Relaxed surfaces of Ti2CuN (P63/mmc)

Miller indices refer to the conventional cell with roughly a = 3.0 Å, c = 12.8 Å. A slab's termination, or an adsorbate's site, needn't be the most stable one. Unless it was free, the lattice is the bulk crystal's, which may come from another functional.

A (0001) slab (2 Cu, 2 N and 4 Ti atoms), relaxed in r2SCAN with the first 3 atoms held:
8
Lattice="2.9598 0 0 -1.4799 2.5633 0 0 0 25.662" pbc="T T F"
Cu 0 1.709 11.782
Ti 1.48 0.854 13.88
N 0 0 15.047
Ti 0 1.709 7.364
N 0 0 8.515
Ti 1.48 0.854 9.672
Ti 0 1.709 16.236
Cu 1.48 0.854 18.219

A (10-10) slab (8 Cu, 8 N and 16 Ti atoms), relaxed in r2SCAN:
32
Lattice="2.9598 0 0 0 13.0602 0 0 0 25.8075" pbc="T T F"
Cu 1.48 9.795 7.064
Ti 0 8.085 8.509
Ti 0 11.505 8.509
N 1.48 6.739 8.97
N 1.48 12.852 8.97
Ti 0 0.977 9.807
Ti 0 5.553 9.807
Cu 1.48 3.265 10.738
Cu 0 9.795 10.654
Ti 1.48 7.714 10.856
Ti 1.48 11.877 10.856
N 0 0.011 11.622
N 0 6.519 11.622
Ti 1.48 1.167 12.442
Ti 1.48 5.363 12.442
Cu 1.48 9.795 12.739
Cu 0 3.265 13.069
Ti 0 7.697 13.365
Ti 0 11.894 13.365
N 1.48 6.542 14.185
N 1.48 13.049 14.185
Ti 0 1.184 14.951
Ti 0 5.347 14.951
Cu 0 9.795 15.069
Cu 1.48 3.265 15.154
Ti 1.48 7.508 16
Ti 1.48 12.083 16
N 0 0.208 16.837
N 0 6.322 16.837
Ti 1.48 1.555 17.299
Ti 1.48 4.975 17.299
Cu 0 3.265 18.743

A (10-11) slab (10 Cu, 10 N and 20 Ti atoms), relaxed in r2SCAN with the first 16 atoms held:
40
Lattice="2.9598 0 0 1.4799 13.3094 0 0 0 28.13" pbc="T T F"
Ti 2.96 6.236 11.572
Ti 1.48 12.809 11.992
N 1.48 4.927 12.186
Ti 2.96 10.354 12.381
Ti 2.96 3.617 12.8
Cu 1.48 1.394 13.234
N 1.48 11.335 13.444
Cu 2.96 7.966 13.653
Ti 1.48 5.743 14.088
Ti 2.96 12.315 14.507
N 2.96 4.433 14.701
Ti 1.48 9.861 14.896
Ti 1.48 3.124 15.315
Cu 2.96 0.9 15.749
N 2.96 10.841 15.959
Cu 1.48 7.473 16.169
Ti 2.96 10.959 7.744
N 1.48 12.219 8.336
Ti 1.48 6.651 9.17
Ti 2.96 13.187 9.399
N 2.96 5.336 9.57
Cu 2.96 8.74 9.601
Ti 1.48 10.82 9.961
Ti 1.48 4.095 10.307
Cu 2.96 1.834 10.801
N 2.96 11.871 10.962
Cu 1.48 8.378 11.572
Ti 2.96 5.253 16.605
Ti 1.48 11.844 16.957
N 1.48 3.961 17.218
Ti 2.96 9.561 17.636
Cu 1.48 0.52 17.738
Ti 2.96 2.64 17.779
Cu 2.96 6.872 18.417
N 1.48 10.587 18.655
Ti 1.48 4.547 19.169
Ti 2.96 11.795 19.384
N 2.96 3.253 19.819
Ti 1.48 1.864 20.053
Cu 1.48 13.206 21.132

A (10-12) slab (10 Cu, 10 N and 20 Ti atoms), relaxed in r2SCAN with the first 14 atoms held:
40
Lattice="2.9598 0 0 0 14.0303 0 0 0 26.6875" pbc="T T F"
Ti 0 1.87 11.327
Cu 1.48 13.635 11.355
Ti 0 8.573 12.122
Ti 1.48 11.058 12.179
Cu 0 5.996 12.946
Ti 1.48 3.731 12.975
N 0 2.332 13.344
N 1.48 9.347 13.344
Ti 1.48 0.934 13.713
Cu 0 12.699 13.741
Ti 1.48 7.637 14.508
Ti 0 10.121 14.565
Cu 1.48 5.059 15.332
Ti 0 2.794 15.361
Ti 0 9.64 7.651
Ti 1.48 5.419 8.202
N 0 4.051 8.366
N 1.48 10.839 8.354
Ti 1.48 2.734 8.946
Cu 0 7.322 9.172
Cu 0 0.418 9.334
Ti 0 11.722 9.478
Ti 1.48 9.341 9.86
Ti 0 4.605 10.467
N 1.48 3.233 10.939
N 0 10.308 10.976
Cu 1.48 6.698 11.063
Cu 1.48 11.996 15.625
N 1.48 1.432 15.749
N 0 8.387 15.712
Ti 0 0.059 16.221
Ti 1.48 9.354 16.828
Ti 0 6.972 17.21
Cu 0 4.246 17.354
Cu 0 11.373 17.515
Ti 1.48 1.931 17.742
N 0 0.614 18.322
N 1.48 7.856 18.333
Ti 1.48 13.276 18.485
Ti 0 9.055 19.037
